Relaxed crystal structures

Li2NiMo3N6 (P63/mcm), relaxed in r2SCAN:
{"group": "P6_3/mcm", "cell": {"a": 4.991, "c": 10.292}, "sites": [["Ni", "2b", 0, 0, 0], ["Li", "4d", "1/3", "2/3", 0], ["Mo", "6g", 0.3372, 0, 0.25], ["N", "12k", 0.6817, 0, 0.129]]}

Mg3NiMo4N8 (P63/mmc), relaxed in r2SCAN:
{"group": "P6_3/mmc", "cell": {"a": 5.8, "c": 10.54}, "sites": [["Ni", "2a", 0, 0, 0], ["Mg", "6g", 0.5, 0, 0], ["Mo", "2c", "1/3", "2/3", 0.25], ["Mo", "6h", 0.8334, 0.6668, 0.25], ["N", "4f", "2/3", "1/3", 0.1271], ["N", "12k", 0.1652, 0.3304, 0.1276]]}

MgVMo3N6 (P6322), relaxed in r2SCAN:
{"group": "P6_322", "cell": {"a": 4.988, "c": 10.263}, "sites": [["V", "2c", "1/3", "2/3", 0.25], ["Mg", "2d", "1/3", "2/3", 0.75], ["Mo", "6g", 0.3273, 0, 0], ["N", "12i", 0.6514, 0.9912, 0.1242]]}

Mg3NiAlMo6N12 (P312), relaxed in r2SCAN:
{"group": "P312", "cell": {"a": 5.01, "c": 10.324}, "sites": [["Ni", "1c", "1/3", "2/3", 0], ["Al", "1e", "2/3", "1/3", 0], ["Mg", "1b", 0, 0, 0.5], ["Mg", "1d", "1/3", "2/3", 0.5], ["Mg", "1f", "2/3", "1/3", 0.5], ["Mo", "6l", 0.3281, -0.0022, 0.245], ["N", "6l", 0.6574, 0.0096, 0.1227], ["N", "6l", 0.6659, 0.0008, 0.3697]]}

CuMg4Mo6N12 (P312), relaxed in PBEsol:
{"group": "P312", "cell": {"a": 5.012, "c": 10.466}, "sites": [["Cu", "1c", "1/3", "2/3", 0], ["Mg", "1e", "2/3", "1/3", 0], ["Mg", "1b", 0, 0, 0.5], ["Mg", "1d", "1/3", "2/3", 0.5], ["Mg", "1f", "2/3", "1/3", 0.5], ["Mo", "6l", 0.3299, -0.0002, 0.2484], ["N", "6l", 0.656, -0.0044, 0.1331], ["N", "6l", 0.6659, 0, 0.3711]]}

Li2NiMo3N6 (P6322), relaxed in r2SCAN:
{"group": "P6_322", "cell": {"a": 4.998, "c": 10.291}, "sites": [["Ni", "2c", "1/3", "2/3", 0.25], ["Li", "2d", "1/3", "2/3", 0.75], ["Li", "2b", 0, 0, 0.25], ["Mo", "6g", 0.3316, 0, 0], ["N", "12i", 0.6553, 0.99, 0.1205]]}

MgVMo3N6 (P-6c2), relaxed in PBEsol:
{"group": "P-6c2", "cell": {"a": 4.963, "c": 10.164}, "sites": [["V", "2c", "1/3", "2/3", 0], ["Mg", "2e", "2/3", "1/3", 0], ["Mo", "6k", 0.3286, 0.0026, 0.25], ["N", "12l", 0.6534, 0.9909, 0.125]]}

MgVMo3N6 (P-6c2), relaxed in r2SCAN:
{"group": "P-6c2", "cell": {"a": 4.987, "c": 10.263}, "sites": [["V", "2c", "1/3", "2/3", 0], ["Mg", "2e", "2/3", "1/3", 0], ["Mo", "6k", 0.3281, 0.0017, 0.25], ["N", "12l", 0.6513, 0.9908, 0.1257]]}

MgVMo3N6 (P6322), relaxed in PBEsol:
{"group": "P6_322", "cell": {"a": 4.96, "c": 10.164}, "sites": [["V", "2b", 0, 0, 0.25], ["Mg", "2c", "1/3", "2/3", 0.25], ["Mo", "6g", 0.3383, 0, 0], ["N", "12i", 0.6768, 0.9985, 0.1251]]}

Mg2V3Mo6N12 (P-31m), relaxed in PBEsol:
{"group": "P-31m", "cell": {"a": 4.942, "c": 10.576}, "sites": [["V", "1a", 0, 0, 0], ["V", "2c", "1/3", "2/3", 0], ["Mg", "2d", "1/3", "2/3", 0.5], ["Mo", "6k", 0.3311, 0, 0.2478], ["N", "6k", 0.6654, 0, 0.1212], ["N", "6k", 0.6609, 0, 0.3659]]}

AlTiMo3N6 (P6322), relaxed in PBEsol:
{"group": "P6_322", "cell": {"a": 4.955, "c": 10.118}, "sites": [["Ti", "2c", "1/3", "2/3", 0.25], ["Al", "2d", "1/3", "2/3", 0.75], ["Mo", "6g", 0.3243, 0, 0], ["N", "12i", 0.6577, 0.0083, 0.1287]]}

LiMgCoMo3N6 (P-6c2), relaxed in r2SCAN:
{"group": "P-6c2", "cell": {"a": 5.015, "c": 10.435}, "sites": [["Co", "2a", 0, 0, 0], ["Li", "2c", "1/3", "2/3", 0], ["Mg", "2e", "2/3", "1/3", 0], ["Mo", "6k", 0.3325, -0.003, 0.25], ["N", "12l", 0.6717, 0.0027, 0.1291]]}

MgVMo3N6 (P-31m), relaxed in r2SCAN:
{"group": "P-31m", "cell": {"a": 4.984, "c": 10.379}, "sites": [["V", "2c", "1/3", "2/3", 0], ["Mg", "2d", "1/3", "2/3", 0.5], ["Mo", "6k", 0.3268, 0, 0.2433], ["N", "6k", 0.6557, 0, 0.1186], ["N", "6k", 0.6581, 0, 0.3637]]}
